Relaxed structures: F-43m AlP(110) on Im-3 IrSb3(110)

6 cells of AlP(110) on 2 of IrSb3(110), with [1-1-1] along [001]; the film is strained by −1.8% and −1.8% in the plane and +1.2% along its normal. The learned potential PET-MAD placed the film on the substrate, for up to three pairs of terminations. DFT then relaxed up to 6 Å on each side of the interface, with the rest of the substrate held and the rest of the film rigid, and the same atoms of each slab alone.

The strained slab of F-43m AlP(110) alone (60 Al and 60 P atoms), relaxed in r2SCAN+rVV10:
120
Lattice="5.3639 7.5857 0 -10.7278 7.5857 0 0 0 32" pbc="T T F"
P -2.372 2.037 6.996
P -7.735 5.83 6.996
P -2.372 5.829 6.996
P 2.992 5.831 6.996
P -7.735 9.623 6.996
P -2.372 9.622 6.996
Al -1.241 3.933 7.618
Al -6.605 7.726 7.617
Al -1.241 7.726 7.618
Al 4.123 7.727 7.617
Al -6.605 11.52 7.617
Al -1.241 11.519 7.617
Al -3.514 5.829 9.063
Al 1.851 5.829 9.063
Al -8.877 9.623 9.063
Al -3.513 9.622 9.063
Al 1.851 9.622 9.063
Al -3.513 13.415 9.063
P -4.888 3.933 9.177
P 0.476 3.933 9.177
P -10.252 7.726 9.177
P -4.888 7.726 9.177
P 0.476 7.726 9.177
P -4.888 11.519 9.176
P -2.238 2.036 11.087
Al -0.858 3.933 11.134
P -7.602 5.83 11.087
P -2.238 5.829 11.087
P 3.126 5.829 11.087
Al -6.222 7.726 11.134
Al -0.858 7.726 11.134
Al 4.506 7.726 11.134
P -7.602 9.622 11.087
P -2.238 9.622 11.087
Al -6.222 11.519 11.134
Al -0.858 11.519 11.134
P -4.891 3.933 13.069
P 0.473 3.933 13.069
Al -3.526 5.829 13.069
Al 1.838 5.829 13.069
P -10.255 7.725 13.069
P -4.891 7.725 13.069
P 0.473 7.725 13.069
Al -8.89 9.621 13.069
Al -3.526 9.621 13.069
Al 1.838 9.621 13.069
P -4.891 11.518 13.069
Al -3.526 13.414 13.069
P -2.209 2.036 15.024
Al -0.844 3.932 15.024
P -7.573 5.829 15.024
P -2.209 5.829 15.024
P 3.155 5.829 15.024
Al -6.208 7.725 15.024
Al -0.844 7.725 15.024
Al 4.52 7.725 15.024
P -7.573 9.622 15.024
P -2.209 9.622 15.024
Al -6.208 11.518 15.024
Al -0.844 11.518 15.024
P -4.891 3.933 16.979
P 0.473 3.933 16.979
Al -3.526 5.829 16.979
Al 1.838 5.829 16.979
P -10.255 7.725 16.979
P -4.891 7.725 16.979
P 0.473 7.725 16.979
Al -8.89 9.621 16.979
Al -3.526 9.621 16.979
Al 1.838 9.621 16.979
P -4.891 11.518 16.979
Al -3.526 13.414 16.979
P -2.209 2.036 18.934
Al -0.844 3.932 18.934
P -7.573 5.829 18.934
P -2.209 5.829 18.934
P 3.155 5.829 18.934
Al -6.208 7.725 18.934
Al -0.844 7.725 18.934
Al 4.52 7.725 18.934
P -7.573 9.622 18.934
P -2.209 9.622 18.934
Al -6.208 11.518 18.934
Al -0.844 11.518 18.934
P -4.918 3.934 20.907
P 0.446 3.934 20.907
Al -3.544 5.831 20.86
Al 1.819 5.831 20.86
P -10.282 7.727 20.907
P -4.918 7.727 20.907
P 0.446 7.727 20.907
Al -8.908 9.624 20.86
Al -3.544 9.624 20.86
Al 1.819 9.624 20.86
P -4.918 11.52 20.907
Al -3.544 13.417 20.86
P -2.212 2.035 22.814
P -7.575 5.828 22.814
P -2.211 5.828 22.814
P 3.152 5.828 22.814
P -7.575 9.621 22.814
P -2.212 9.621 22.814
Al -0.841 3.931 22.922
Al -6.205 7.724 22.922
Al -0.841 7.724 22.922
Al 4.523 7.724 22.922
Al -6.205 11.517 22.922
Al -0.841 11.517 22.922
Al 1.426 2.037 24.36
Al -3.938 5.83 24.36
Al 1.426 5.83 24.36
Al -3.938 9.623 24.36
Al 1.426 9.623 24.36
Al -3.938 13.416 24.36
P -5.056 3.932 24.986
P 0.308 3.932 24.986
P -10.42 7.725 24.986
P -5.056 7.725 24.986
P 0.308 7.725 24.986
P -5.056 11.518 24.986
